Relaxed point defects in SeIn4S4 (Cm)

Each is one defect in a periodic cell, named by the atoms that it adds and removes. Nearby atoms may have rearranged, and its site needn't be the most stable one. Unless it was free, the lattice is the bulk crystal's, which may come from another functional.

One In vacancy (In31S32Se8, charge +1, atomic moments summing to 1.3 μB), relaxed in r2SCAN+rVV10:
71
Lattice="6.7263 -7.7016 0.0011 6.7263 7.7016 0.0011 -0.0573 0 17.2519" pbc="T T T"
Se 6.364 -3.862 0.031
Se 9.72 -1.959 0.007
Se 9.722 1.964 0.009
Se 6.361 3.858 0.026
Se 6.414 -0.001 0.111
In 5.63 -5.762 1.93
In 8.987 -3.842 1.921
In 8.988 -0.002 1.925
In 8.989 3.839 1.928
In 5.627 5.759 1.927
In 5.649 -1.913 1.996
In 2.287 -0.003 1.973
In 5.65 1.911 1.995
S 7.84 -5.767 3.104
S 4.463 -3.842 3.129
S 7.865 -1.926 3.149
S 11.215 -0.001 3.093
S 4.461 3.838 3.126
S 7.835 5.763 3.104
S 4.47 -0.002 3.184
S 7.865 1.922 3.151
S 6.727 -3.818 6.011
S 10.103 -1.923 6.027
S 6.738 0.001 5.997
S 10.104 1.919 6.027
S 6.723 3.816 6.008
S 3.286 -1.776 6.116
S 0.184 -0.002 6.071
S 3.277 1.76 6.156
In 5.683 -5.85 7.054
In 9.005 -3.931 7.077
In 5.507 -1.901 7.093
In 5.511 1.901 7.098
In 9.005 3.932 7.068
In 5.681 5.847 7.054
In 8.951 -0.002 7.166
In 5.628 -5.737 9.856
In 8.937 -3.858 9.883
In 5.634 -1.873 9.898
In 8.979 0.002 9.945
In 5.638 1.879 9.902
In 8.937 3.866 9.874
In 5.627 5.741 9.857
S 10.112 1.954 11.049
S 6.729 -3.835 11.084
S 10.114 -1.946 11.055
S 6.733 3.842 11.085
S 3.461 -2.071 11.213
S 6.75 0.001 11.15
S 13.278 0.002 11.184
S 3.465 2.079 11.217
In 2.232 0.004 11.583
S 5.495 -5.744 14.134
S 5.496 5.741 14.128
S 8.849 -3.867 14.167
S 5.496 -1.899 14.209
S 2.118 0 14.187
S 8.875 0.001 14.156
S 5.496 1.896 14.208
S 8.849 3.868 14.168
In 7.742 -1.924 15.347
In 11.119 -0.004 15.286
In 7.742 1.925 15.348
In 7.66 -5.712 15.429
In 4.35 -3.85 15.366
In 4.351 3.848 15.362
In 7.659 5.713 15.428
In 4.396 -0.001 15.475
Se 2.957 -1.866 17.23
Se 13.015 0 17.203
Se 2.957 1.865 17.232

One In vacancy (In31S32Se8, charge +3), loosely relaxed in r2SCAN+rVV10:
71
Lattice="6.7263 -7.7016 0.0011 6.7263 7.7016 0.0011 -0.0573 0 17.2519" pbc="T T T"
Se 9.745 -1.869 0.088
Se 9.744 1.866 0.088
Se 13.003 -0.002 0.236
In 2.115 -0.003 1.676
In 8.921 -3.845 1.853
In 8.922 3.839 1.854
In 9.058 -0.004 2.11
In 5.604 -5.907 2.183
In 5.666 -2.057 2.165
In 5.666 2.052 2.163
In 5.604 5.9 2.18
S 4.454 -0.002 2.719
S 7.913 -5.794 3.111
S 4.396 -3.931 3.13
S 4.396 3.925 3.129
S 7.911 5.788 3.11
S 7.872 -1.944 3.223
S 7.871 1.937 3.221
S 11.145 -0.003 3.457
S 6.829 -3.879 6.122
S 3.481 -1.932 6.07
S 0.102 -0.002 6.134
S 6.837 -0.002 6.073
S 3.482 1.929 6.069
S 6.829 3.875 6.122
S 10.222 -1.933 6.197
S 10.223 1.929 6.196
In 2.374 -0.002 7.234
In 5.739 -5.79 7.338
In 9.069 -3.881 7.291
In 5.711 -1.923 7.255
In 9.043 -0.002 7.301
In 5.712 1.919 7.255
In 9.069 3.877 7.29
In 5.738 5.786 7.338
In 5.704 -1.918 10.034
In 2.396 -0.002 10.017
In 5.705 1.915 10.034
In 9.052 -3.844 10.074
In 9.046 -0.002 10.074
In 9.052 3.841 10.073
In 5.715 -5.777 10.17
In 5.715 5.773 10.17
S 3.475 -1.937 11.215
S 6.811 -0.001 11.235
S 3.476 1.934 11.216
S 6.817 -3.816 11.279
S 10.181 -1.916 11.256
S 0.204 -0.002 11.349
S 10.181 1.913 11.256
S 6.817 3.813 11.279
S 2.047 -0.002 13.673
S 8.891 -3.758 14.008
S 8.891 3.756 14.008
S 5.409 -1.715 14.063
S 5.409 1.711 14.062
S 5.41 -5.713 14.298
S 8.76 -0.001 14.278
S 5.41 5.711 14.299
In 7.775 -5.773 14.966
In 7.775 5.77 14.967
Se 4.403 -0.001 15.068
In 4.257 -3.715 15.443
In 7.751 -2.013 15.387
In 7.751 2.01 15.386
In 4.256 3.712 15.443
In 11.027 -0.001 15.489
Se 2.677 -1.997 17.051
Se 2.677 1.994 17.051
Se 6.279 -3.375 17.213
Se 6.279 3.373 17.213

One In vacancy (In31S32Se8, charge -1), relaxed in r2SCAN+rVV10:
71
Lattice="6.7263 -7.7016 0.0011 6.7263 7.7016 0.0011 -0.0573 0 17.2519" pbc="T T T"
Se 6.388 -3.846 0.003
Se 3.023 -1.916 0.006
Se 13.117 0.004 0.015
Se 3.018 1.922 0.01
Se 9.748 1.933 0.002
Se 6.389 3.855 0.002
In 5.645 -5.761 1.939
In 8.996 -3.855 1.925
In 5.631 -1.911 1.926
In 9.018 0.001 1.921
In 5.633 1.915 1.924
In 8.997 3.865 1.927
In 5.646 5.767 1.937
In 2.276 -0.002 1.951
S 7.851 -5.778 3.137
S 4.473 -3.829 3.122
S 7.847 -1.918 3.1
S 4.481 0.002 3.143
S 11.229 0.002 3.121
S 7.85 1.924 3.095
S 4.473 3.834 3.118
S 7.846 5.781 3.145
S 6.705 -3.838 5.946
S 10.105 -1.939 5.995
S 6.747 0 6.008
S 10.103 1.931 5.991
S 6.7 3.83 5.95
S 3.206 -1.676 6.612
S 0.279 -0.002 6.63
S 3.201 1.666 6.636
In 5.589 -5.714 7.225
In 8.906 -3.814 7.225
In 5.635 -1.929 7.218
In 8.985 -0.003 7.197
In 5.637 1.923 7.231
In 8.909 3.813 7.216
In 5.591 5.71 7.229
In 2.233 -0.006 8.617
In 5.581 -5.711 9.996
In 8.906 -3.807 10.005
In 5.635 -1.927 9.987
In 8.976 0.002 10.021
In 5.63 1.932 10
In 8.905 3.813 9.995
In 5.584 5.718 9.999
S 3.202 -1.67 10.594
S 0.274 0.005 10.594
S 3.199 1.676 10.602
S 10.099 -1.926 11.233
S 6.739 0 11.21
S 10.095 1.934 11.23
S 6.698 -3.833 11.27
S 6.703 3.84 11.271
S 5.529 -5.79 14.149
S 8.89 -3.858 14.148
S 5.501 -1.925 14.147
S 2.159 0.002 14.109
S 5.502 1.931 14.143
S 8.88 0.004 14.159
S 8.891 3.865 14.152
S 5.527 5.795 14.152
In 7.758 -5.792 15.329
In 4.39 -3.861 15.336
In 7.741 -1.929 15.326
In 4.37 0.005 15.329
In 7.74 1.936 15.325
In 4.388 3.864 15.336
In 7.756 5.798 15.332
In 11.107 0.004 15.352
Se 6.325 0.002 17.248
Se 9.694 -1.928 17.251

One In vacancy (In31S32Se8, charge -3), loosely relaxed in r2SCAN+rVV10:
71
Lattice="6.7263 -7.7016 0.0011 6.7263 7.7016 0.0011 -0.0573 0 17.2519" pbc="T T T"
Se 13.17 0.005 0.037
Se 6.408 3.906 0.044
Se 6.405 -3.891 0.051
Se 3.012 -1.965 0.065
Se 6.543 0.01 0.117
Se 3.008 1.966 0.06
In 8.772 0.002 1.714
In 5.591 -1.916 1.821
In 5.604 1.913 1.828
In 5.575 -5.773 1.875
In 8.917 -3.912 1.853
In 2.225 -0.004 1.875
In 8.922 3.916 1.859
In 5.58 5.774 1.877
S 11.031 -0.002 2.969
S 4.419 -3.837 3.089
S 7.818 -1.981 3.082
S 4.443 -0.001 3.11
S 7.827 1.986 3.091
S 4.42 3.832 3.078
S 7.765 -5.817 3.154
S 7.763 5.816 3.164
S 6.719 -3.843 6.092
S 3.362 -1.917 6.104
S 10.088 -1.93 6.077
S -0.001 -0.002 6.101
S 6.721 0 6.089
S 3.361 1.915 6.105
S 10.089 1.926 6.078
S 6.716 3.842 6.093
In 8.963 -0.002 7.245
In 5.595 -5.773 7.255
In 8.96 -3.851 7.256
In 5.599 -1.922 7.278
In 2.229 -0.001 7.294
In 5.597 1.92 7.28
In 8.959 3.849 7.253
In 5.593 5.772 7.257
In 5.598 -5.778 10.041
In 8.962 -3.864 10.049
In 8.958 -0.001 10.037
In 8.962 3.859 10.046
In 5.6 5.776 10.043
In 5.6 -1.928 10.076
In 2.23 -0.004 10.097
In 5.601 1.925 10.079
S 6.728 -3.862 11.217
S 3.366 -1.935 11.23
S 10.087 -1.928 11.194
S -0.023 0 11.219
S 6.736 -0.003 11.225
S 3.366 1.929 11.23
S 10.087 1.925 11.195
S 6.731 3.86 11.218
S 8.934 -3.881 14.117
S 2.2 -0.017 14.097
S 8.945 -0.007 14.064
S 8.934 3.858 14.127
S 5.525 -5.787 14.209
S 5.548 -1.849 14.215
S 5.551 1.852 14.203
S 5.517 5.781 14.209
In 7.845 -5.873 15.237
In 7.751 -1.925 15.223
In 7.745 1.898 15.236
In 7.835 5.844 15.243
In 4.462 -3.747 15.294
In 4.458 3.737 15.296
In 11.091 -0.001 15.431
Se 9.706 -1.934 17.125
Se 9.715 1.936 17.13

One In vacancy (In31S32Se8, charge -2, atomic moments summing to 0.6 μB), relaxed in r2SCAN+rVV10:
71
Lattice="6.7263 -7.7016 0.0011 6.7263 7.7016 0.0011 -0.0573 0 17.2519" pbc="T T T"
Se 6.394 -3.899 0.036
Se 6.478 0.011 0.05
Se 13.157 0.005 0.022
Se 6.398 3.911 0.031
Se 2.997 -1.969 0.061
Se 2.998 1.972 0.05
In 8.804 0.001 1.69
In 5.569 -1.929 1.809
In 5.573 1.927 1.813
In 5.585 -5.783 1.886
In 8.922 -3.915 1.857
In 2.217 0.001 1.876
In 8.927 3.914 1.863
In 5.588 5.783 1.886
S 7.806 -1.959 3.029
S 11.035 -0.002 2.974
S 7.807 1.96 3.034
S 4.421 -3.847 3.081
S 4.446 -0.002 3.083
S 4.42 3.844 3.073
S 7.768 -5.812 3.155
S 7.769 5.812 3.156
S 6.733 -3.848 6.096
S 3.365 -1.922 6.097
S 10.094 -1.928 6.09
S 0.001 -0.002 6.105
S 6.736 -0.002 6.084
S 3.367 1.916 6.097
S 10.095 1.924 6.091
S 6.732 3.845 6.095
In 5.603 -5.773 7.266
In 8.972 -3.855 7.265
In 5.604 -1.922 7.263
In 2.24 -0.002 7.281
In 8.969 -0.002 7.26
In 5.606 1.918 7.264
In 8.97 3.849 7.265
In 5.602 5.77 7.265
In 5.607 -5.775 10.056
In 8.967 -3.859 10.06
In 5.605 -1.924 10.057
In 2.248 -0.003 10.083
In 8.96 -0.003 10.054
In 5.604 1.92 10.058
In 8.967 3.857 10.059
In 5.608 5.772 10.056
S 6.729 -3.848 11.227
S 3.381 -1.933 11.232
S 10.095 -1.928 11.208
S 0 -0.002 11.222
S 6.729 -0.002 11.231
S 3.378 1.929 11.231
S 10.093 1.924 11.208
S 6.73 3.843 11.227
S 8.921 -3.891 14.101
S 2.225 -0.017 14.135
S 8.929 -0.005 14.069
S 8.92 3.874 14.106
S 5.532 -5.787 14.191
S 5.528 5.783 14.188
S 5.519 -1.826 14.295
S 5.521 1.831 14.284
In 7.77 -1.941 15.228
In 7.767 1.922 15.235
In 7.829 -5.859 15.265
In 4.432 -3.788 15.311
In 4.43 3.783 15.315
In 7.819 5.833 15.276
In 11.092 -0.003 15.412
Se 9.704 -1.938 17.122
Se 9.712 1.937 17.124

One Se vacancy (In32S32Se7, charge +2), loosely relaxed in r2SCAN+rVV10:
71
Lattice="6.7263 -7.7016 0.0011 6.7263 7.7016 0.0011 -0.0573 0 17.2519" pbc="T T T"
Se 9.526 1.917 0.003
Se 6.255 -3.811 0.128
Se 6.269 3.796 0.138
In 8.976 -3.809 1.925
In 2.234 0.007 1.864
In 5.644 -5.79 1.961
In 8.971 -0.004 1.995
In 8.972 3.796 1.958
In 5.646 5.794 1.956
In 5.604 -2.142 2.161
In 5.624 2.153 2.191
S 4.56 0.009 2.84
S 7.873 -5.771 3.09
S 11.177 0.003 3.116
S 7.875 5.77 3.086
S 7.827 -1.923 3.193
S 7.839 1.904 3.224
S 4.373 3.99 3.247
S 4.384 -3.978 3.254
S 6.738 -3.852 6.037
S 3.388 -1.919 6.031
S 0.018 -0.003 6.034
S 3.388 1.917 6.031
S 6.736 3.85 6.038
S 10.092 -1.913 6.06
S 6.733 -0.003 6.056
S 10.094 1.914 6.062
In 5.614 -5.779 7.215
In 8.979 -3.859 7.211
In 5.613 -1.93 7.232
In 2.254 -0.001 7.217
In 8.962 0 7.249
In 5.614 1.926 7.231
In 8.978 3.859 7.212
In 5.611 5.777 7.218
In 5.607 -5.77 10.003
In 8.971 -3.859 10.002
In 5.612 -1.926 10.017
In 2.243 0 10.006
In 8.969 0.001 10.029
In 5.612 1.923 10.017
In 8.968 3.859 10.002
In 5.609 5.766 10.006
S 6.739 -3.851 11.198
S 3.375 -1.922 11.185
S 10.101 -1.936 11.183
S -0.002 -0.001 11.177
S 6.733 -0.001 11.208
S 3.376 1.922 11.188
S 10.1 1.938 11.184
S 6.739 3.846 11.201
S 2.054 0 13.991
S 8.991 0.019 14.025
S 8.957 -3.919 14.068
S 8.946 3.932 14.105
S 5.509 -5.744 14.179
S 5.513 5.696 14.18
S 5.544 -1.862 14.303
S 5.543 1.823 14.337
In 7.878 -1.949 15.08
In 7.874 1.961 15.124
In 7.75 -5.796 15.27
In 4.151 -0.025 15.299
In 11.155 -0.031 15.308
In 7.74 5.82 15.304
In 4.387 -3.852 15.391
In 4.377 3.816 15.408
Se 9.453 -1.875 17.225
Se 2.977 -1.818 17.186
Se 2.942 1.895 17.175
Se 13.001 -0.022 17.25

One Se vacancy (In32S32Se7, charge +1, atomic moments summing to 0.6 μB), loosely relaxed in r2SCAN+rVV10:
71
Lattice="6.7263 -7.7016 0.0011 6.7263 7.7016 0.0011 -0.0573 0 17.2519" pbc="T T T"
Se 13.164 -0.017 0.079
Se 6.366 -3.827 0.152
Se 6.371 3.803 0.151
In 2.176 0 1.808
In 8.908 -3.813 1.872
In 8.914 3.804 1.89
In 5.668 -5.792 1.994
In 8.961 -0.003 1.971
In 5.669 5.788 1.987
In 5.561 -2.127 2.112
In 5.571 2.129 2.132
S 4.509 0.003 2.849
S 7.889 -5.771 3.13
S 11.16 -0.002 3.117
S 7.889 5.767 3.127
S 4.351 -3.98 3.206
S 7.794 -1.907 3.162
S 7.799 1.898 3.178
S 4.341 3.985 3.197
S 6.734 -3.851 6.04
S 3.388 -1.92 6.039
S 0.016 0 6.043
S 3.388 1.92 6.039
S 6.733 3.85 6.043
S 10.09 -1.915 6.065
S 6.734 -0.001 6.062
S 10.09 1.916 6.065
In 5.61 -5.777 7.217
In 8.974 -3.859 7.213
In 5.614 -1.929 7.232
In 2.256 0 7.218
In 8.964 0 7.25
In 5.614 1.926 7.233
In 8.974 3.86 7.213
In 5.609 5.778 7.219
In 5.606 -5.772 10.005
In 8.966 -3.86 10.005
In 5.607 -1.926 10.016
In 2.239 0 10.009
In 8.969 0.001 10.031
In 5.607 1.926 10.017
In 8.964 3.861 10.005
In 5.607 5.771 10.007
S 6.733 -3.85 11.194
S 3.372 -1.922 11.186
S 10.1 -1.937 11.179
S -0.003 0 11.18
S 6.728 0 11.197
S 3.372 1.922 11.186
S 10.098 1.939 11.179
S 6.732 3.849 11.196
S 2.072 0.001 14.037
S 8.993 0.011 13.987
S 8.939 -3.915 14.053
S 8.93 3.924 14.074
S 5.483 -5.74 14.249
S 5.483 5.729 14.247
S 5.553 -1.853 14.297
S 5.553 1.839 14.302
In 7.887 -1.936 15.071
In 7.883 1.946 15.098
In 7.75 -5.78 15.291
In 7.743 5.796 15.311
In 4.371 -3.806 15.432
In 4.19 -0.007 15.353
In 11.103 -0.008 15.436
In 4.372 3.796 15.429
Se 3.019 1.92 17.15
Se 3.037 -1.91 17.162
Se 9.506 -1.854 17.196
Se 9.518 1.862 17.208

One S vacancy (In32S31Se8, charge +2), loosely relaxed in r2SCAN+rVV10:
71
Lattice="6.7263 -7.7016 0.0011 6.7263 7.7016 0.0011 -0.0573 0 17.2519" pbc="T T T"
Se 6.314 -4.063 0.049
Se 3.062 -1.915 0.112
Se 3.058 1.936 0.113
Se 6.314 4.078 0.054
Se 6.136 0.004 0.445
In 1.858 0.001 1.624
In 5.696 -2.189 1.804
In 8.861 0.005 1.848
In 5.698 2.197 1.803
In 8.983 -3.857 1.973
In 8.978 3.861 1.976
In 5.604 -5.75 2.092
In 5.604 5.755 2.106
S 7.806 -1.938 3.131
S 11.092 0.004 3.059
S 7.802 1.941 3.14
S 7.853 -5.825 3.167
S 4.431 -3.788 3.225
S 4.431 3.789 3.231
S 7.854 5.826 3.174
S 6.756 -3.861 6.034
S 3.402 -1.901 6.023
S 10.123 -1.935 6.018
S 0.02 -0.003 6.04
S 6.736 -0.002 6.002
S 3.401 1.893 6.024
S 10.122 1.931 6.017
S 6.756 3.855 6.032
In 5.623 -5.779 7.223
In 9.002 -3.868 7.197
In 5.633 -1.928 7.209
In 2.256 -0.004 7.23
In 8.982 -0.002 7.177
In 5.633 1.922 7.209
In 9.001 3.863 7.197
In 5.624 5.773 7.224
In 5.622 -5.78 10.011
In 8.985 -3.865 9.992
In 5.621 -1.931 9.997
In 2.263 -0.003 10.018
In 8.976 -0.005 9.973
In 5.62 1.918 9.997
In 8.987 3.857 9.991
In 5.622 5.771 10.013
S 6.753 -3.851 11.182
S 3.394 -1.931 11.184
S 10.098 -1.929 11.163
S 0.024 -0.004 11.189
S 6.75 -0.006 11.174
S 3.393 1.924 11.186
S 10.099 1.919 11.161
S 6.754 3.839 11.18
S 8.899 0.004 14
S 5.512 -5.783 14.1
S 8.91 -3.972 14.132
S 8.911 3.979 14.134
S 5.513 5.775 14.106
S 2.213 0.002 14.219
S 5.53 -1.896 14.309
S 5.531 1.899 14.314
In 7.849 -1.967 15.128
In 7.851 1.973 15.128
In 11.082 -0.004 15.23
In 4.389 -3.91 15.324
In 4.383 3.906 15.336
In 7.707 -5.835 15.362
In 7.708 5.84 15.365
In 4.37 0 15.515
Se 9.539 -1.917 17.176
Se 13.087 0.007 17.21
Se 9.534 1.939 17.183

One S vacancy (In32S31Se8, charge +1, atomic moments summing to 0.6 μB), relaxed in r2SCAN+rVV10:
71
Lattice="6.7263 -7.7016 0.0011 6.7263 7.7016 0.0011 -0.0573 0 17.2519" pbc="T T T"
Se 6.436 -4.066 0.071
Se 3.158 -1.934 0.066
Se 3.16 1.941 0.064
Se 6.434 4.077 0.076
Se 6.261 0.003 0.398
In 1.895 0.002 1.619
In 5.729 -2.177 1.783
In 5.729 2.182 1.782
In 8.938 -3.876 1.921
In 8.825 0.001 1.857
In 8.939 3.88 1.922
In 5.638 -5.743 2.094
In 5.637 5.746 2.104
S 11.102 0.003 3.018
S 7.877 -5.835 3.195
S 4.424 -3.779 3.177
S 7.818 -1.96 3.167
S 7.818 1.962 3.166
S 4.422 3.78 3.179
S 7.879 5.839 3.196
S 6.737 -3.863 6.045
S 3.389 -1.903 6.034
S 10.112 -1.935 6.031
S 6.725 -0.003 6.011
S 3.388 1.898 6.034
S 10.111 1.929 6.031
S 6.738 3.86 6.048
S 0.003 -0.001 6.062
In 5.609 -5.777 7.238
In 8.984 -3.866 7.2
In 5.621 -1.927 7.214
In 2.245 -0.002 7.235
In 8.97 -0.003 7.186
In 5.621 1.921 7.214
In 8.986 3.861 7.201
In 5.608 5.775 7.239
In 5.604 -5.779 10.022
In 8.973 -3.866 9.994
In 5.603 -1.929 9.998
In 2.247 -0.002 10.023
In 8.959 -0.003 9.98
In 5.603 1.923 9.998
In 8.973 3.86 9.994
In 5.604 5.773 10.022
S 6.738 -3.847 11.178
S 3.378 -1.929 11.186
S 10.081 -1.928 11.164
S 0.007 -0.003 11.193
S 6.727 -0.003 11.168
S 3.379 1.924 11.186
S 10.08 1.922 11.164
S 6.738 3.841 11.178
S 8.872 0.001 13.974
S 8.883 -3.972 14.092
S 8.883 3.972 14.09
S 5.471 -5.776 14.158
S 2.178 0 14.152
S 5.473 5.777 14.155
S 5.514 -1.905 14.332
S 5.512 1.909 14.335
In 7.85 -1.967 15.113
In 7.85 1.968 15.112
In 7.71 -5.838 15.323
In 11.031 -0.001 15.314
In 7.711 5.838 15.322
In 4.337 -3.894 15.408
In 4.336 3.899 15.41
In 4.326 0.001 15.527
Se 9.611 -1.91 17.151
Se 13.164 0.006 17.218
Se 9.611 1.914 17.15

One interstitial In atom (In33S32Se8, charge +1), loosely relaxed in r2SCAN+rVV10:
73
Lattice="6.7263 -7.7016 0.0011 6.7263 7.7016 0.0011 -0.0573 0 17.2519" pbc="T T T"
Se 6.549 -3.849 0.144
Se 3.163 -1.924 0.111
Se 6.546 0.049 0.102
Se 13.272 -0.046 0.102
Se 9.888 1.924 0.115
Se 6.557 3.852 0.097
In 8.922 -3.851 1.865
In 5.653 -5.734 2.043
In 5.652 -1.969 2.045
In 2.2 -0.058 1.953
In 8.925 0.055 1.954
In 5.638 1.918 1.999
In 8.956 3.852 2.034
In 5.638 5.781 1.999
S 4.463 -0.016 3.115
S 11.19 0.014 3.113
S 4.426 3.849 3.082
S 7.884 -5.797 3.16
S 4.457 -3.852 3.227
S 7.883 -1.908 3.163
S 7.82 1.953 3.24
S 7.818 5.749 3.242
S 6.727 -7.652 5.969
S 3.385 -1.876 5.988
S 10.021 -1.925 5.962
S 6.727 -0.05 5.968
S 3.294 1.923 5.96
S 10.11 1.875 5.989
S 6.704 3.85 6.03
S 6.705 -3.851 6.05
In 5.546 1.869 7.029
In 9.005 3.85 7.037
In 5.547 5.831 7.03
In 5.592 -5.779 7.215
In 8.954 -3.852 7.182
In 5.593 -1.923 7.215
In 2.208 0.002 7.18
In 8.934 -0.004 7.181
In 5.438 1.698 9.777
In 9.188 3.85 9.793
In 5.439 6.002 9.778
In 5.599 -5.771 10.017
In 8.96 -3.851 9.975
In 5.599 -1.932 10.017
In 2.189 -0.027 9.982
In 8.915 0.025 9.982
S 6.684 3.85 10.553
S 3.352 1.908 11.15
S 6.731 -3.851 11.18
S 3.33 -1.95 11.165
S 10.079 -1.908 11.151
S 6.689 0.036 11.177
S 10.057 1.949 11.166
S 6.69 7.664 11.177
In 6.617 3.851 12.996
S 8.902 -3.852 14.116
S 5.518 -5.813 14.222
S 5.518 -1.89 14.225
S 2.112 -0.089 14.174
S 8.839 0.086 14.173
S 5.5 1.96 14.28
S 8.774 3.849 14.325
S 5.498 5.742 14.28
In 7.791 -5.791 15.287
In 7.793 -1.913 15.286
In 4.482 -3.853 15.512
In 4.297 -0.083 15.537
In 11.022 0.084 15.537
In 7.735 1.837 15.637
In 4.257 3.85 15.626
In 7.733 5.861 15.639
Se 9.801 -1.932 17.194
Se 3.074 1.931 17.195

One interstitial In atom (In33S32Se8, charge +3), relaxed in r2SCAN+rVV10:
73
Lattice="6.7263 -7.7016 0.0011 6.7263 7.7016 0.0011 -0.0573 0 17.2519" pbc="T T T"
In 5.552 5.789 1.276
In 5.649 -5.732 1.765
In 8.931 -3.839 1.776
In 8.93 0.004 1.778
In 2.243 0.056 1.768
In 5.646 1.889 1.756
In 8.975 3.806 1.77
In 5.631 -1.917 1.853
S 11.248 -0.107 2.916
S 4.529 3.966 2.907
S 7.637 5.778 2.879
S 7.829 -5.771 3.024
S 4.454 -3.865 2.991
S 7.865 -1.919 3.025
S 4.448 0.022 2.991
S 7.822 1.937 3.023
In 5.58 5.774 4.512
S 6.725 -3.883 5.946
S 3.342 -1.937 5.928
S 6.728 0.014 5.949
S 3.323 1.892 5.948
S 10.048 1.939 5.948
S 10.226 -1.936 6.196
S 6.604 3.99 6.201
S 6.604 7.547 6.207
In 5.602 -1.935 7.117
In 5.518 -5.721 7.182
In 8.916 -3.942 7.19
In 2.276 -0.049 7.183
In 8.919 0.069 7.193
In 5.521 1.855 7.181
In 9 3.877 7.184
In 5.554 5.765 7.783
In 5.562 -1.931 9.914
In 5.568 -5.78 9.984
In 8.921 -3.856 9.988
In 2.213 -0.013 9.987
In 8.921 -0.009 9.989
In 5.567 1.917 9.985
In 8.938 3.846 9.988
In 5.574 5.77 10.537
S 6.677 -3.837 11.114
S 3.346 -1.934 11.13
S 6.677 -0.025 11.115
S 3.334 1.925 11.132
S 10.061 1.91 11.133
S 6.769 -7.591 11.27
S 9.934 -1.933 11.271
S 6.768 3.727 11.272
S 5.532 -5.757 14.024
S 8.881 -3.852 14.026
S 5.504 -1.923 14.014
S 8.878 -0.005 14.028
S 5.531 1.914 14.023
S 2.209 0.017 14.076
S 8.935 3.825 14.076
S 5.548 5.782 14.105
In 7.764 -5.764 15.196
In 4.436 -3.851 15.224
In 7.731 -1.931 15.173
In 4.437 0.005 15.222
In 11.1 0.042 15.207
In 7.76 1.903 15.205
In 4.376 3.816 15.205
In 7.815 5.768 15.19
Se 6.377 -3.766 17.142
Se 9.788 -1.909 17.14
Se 6.379 -0.044 17.132
Se 13.122 0.161 17.086
Se 6.397 3.732 17.078
Se 2.885 -1.916 17.222
Se 9.764 1.876 17.185
Se 3.038 1.993 17.189

One interstitial In atom (In33S32Se8, charge -1), loosely relaxed in r2SCAN+rVV10:
73
Lattice="6.7263 -7.7016 0.0011 6.7263 7.7016 0.0011 -0.0573 0 17.2519" pbc="T T T"
Se 3.427 -1.934 0.028
Se 10.107 1.884 0.023
In 4.663 3.599 0.049
Se 6.69 -3.896 0.095
Se 9.846 -1.784 0.072
Se 2.93 1.626 0.073
Se 13.28 -0.144 0.184
In 5.555 -1.959 1.833
In 5.569 -5.801 1.863
In 8.942 -0.025 1.936
In 8.693 -3.855 2.049
In 5.669 1.709 1.999
In 8.99 3.823 2.039
In 2.215 -0.025 2.092
In 5.644 6.019 2.195
S 4.396 3.949 2.897
S 4.481 -3.884 3.154
S 7.72 -1.884 3.211
S 4.456 -0.102 3.24
S 7.861 1.88 3.218
S 7.735 -5.818 3.27
S 11.095 0.126 3.286
S 7.869 5.744 3.299
S 6.649 -3.856 6.075
S 3.276 -1.945 6.098
S 10.011 -1.942 6.069
S 6.643 -0.008 6.09
S 13.366 -0.02 6.095
S 3.292 1.924 6.064
S 9.993 1.933 6.103
S 6.629 3.832 6.083
In 5.514 -5.779 7.235
In 8.88 -3.862 7.246
In 5.517 -1.939 7.246
In 2.16 -0.001 7.239
In 8.884 -0.015 7.242
In 5.511 1.909 7.264
In 8.86 3.846 7.276
In 5.508 5.759 7.258
In 5.509 -5.788 10.009
In 8.868 -3.863 10.032
In 5.51 -1.95 10.024
In 2.16 -0.008 10.025
In 8.889 -0.018 10.027
In 5.522 1.901 10.049
In 5.522 5.765 10.038
In 8.883 3.84 10.061
S 6.629 -3.874 11.189
S 3.281 -1.927 11.204
S 10.012 -1.946 11.202
S 6.654 -0.034 11.186
S 13.377 0.002 11.179
S 3.279 1.921 11.204
S 10.013 1.903 11.197
S 6.637 3.838 11.216
S 8.695 -3.814 14.034
S 5.588 1.771 14.029
S 2.164 -0.012 14.146
S 8.937 0.024 14.132
S 8.948 3.797 14.07
S 5.594 5.946 14.051
S 5.495 -5.791 14.227
S 5.499 -1.977 14.178
In 4.377 3.868 14.577
In 7.844 5.724 15.284
In 7.729 -5.784 15.36
In 4.367 -3.863 15.445
In 7.741 -1.84 15.379
In 4.391 -0.048 15.427
In 7.8 1.926 15.352
In 11.101 -0.002 15.493
Se 6.64 0.004 17.172
Se 7.191 3.958 17.243
